Computed properties of Fr2Se2S (Cmc21)

Fr2Se2S was modelled from Fr2Se3 (Cmc21; itself a constructed crystal) by replacing 33.3% of the Se by S in an ordered pattern.

We optimised the atoms and lattice with plane-wave r2SCAN in our DFT code, keeping the symmetry. We then ran the hybrid HSE06 (VASP) on the result. For comparison we relaxed it with PBEsol (our DFT code).

Computing times, on virtual CPUs of a shared AMD EPYC server
Method | k-points | One run
r2SCAN (our DFT code) | 4×4×3 | 92 s on 1 CPU
PBEsol (our DFT code) | 4×4×3 | 83 s on 1 CPU
r2SCAN+D3(BJ)-ATM+SOC (our DFT code) | 4×4×3 | 1.7 min on 2 CPUs
rMS-RPBEl (VASP) | 4×4×3 | not given
HSE06 (VASP) | 2×2×2 | not given
One run is the wall time to compute the 10-atom cell from scratch, at fixed geometry with those k-points, plus any analysis of its bands, orbitals and charges, which differs between methods.

The formation energy's elemental references include the S8 molecule.

data_Fr2Se2S
_symmetry_space_group_name_H-M 'Cmc21'
_symmetry_Int_Tables_number 36
_cell_length_a 8.028
_cell_length_b 12.153
_cell_length_c 8.368
_cell_angle_alpha 90
_cell_angle_beta 90
_cell_angle_gamma 90
loop_
_atom_site_label
_atom_site_fract_x
_atom_site_fract_y
_atom_site_fract_z
S1 0 0.3112 0.3038
Se1 0.2279 0.3459 0.1568
Fr1 0 0.0912 0.0194
Fr2 0 0.6048 0.2638

Band gap (eV): r2SCAN gives 1.23, HSE06 gives 1.96, PBEsol gives 0.86
Formation energy (eV/atom): r2SCAN gives −0.919, PBEsol gives −0.754
Volume per atom (Å³): r2SCAN gives 40.82, PBEsol gives 37.83
Bulk modulus (GPa): PBEsol gives 11
Harmonic-mean electron mass (m_e): r2SCAN gives 0.616, PBEsol gives 0.546
Long-wavelength refractive index: r2SCAN gives 1.98

In r2SCAN the gap is indirect; the valence edge is mainly Se p and S p; the conduction edge is mainly Se p and S p. rMS-RPBEl in the program VASP disagrees on the volume per atom, giving 47.52 Å³.

At 0 K, r2SCAN finds a vibration that is very soft or unstable.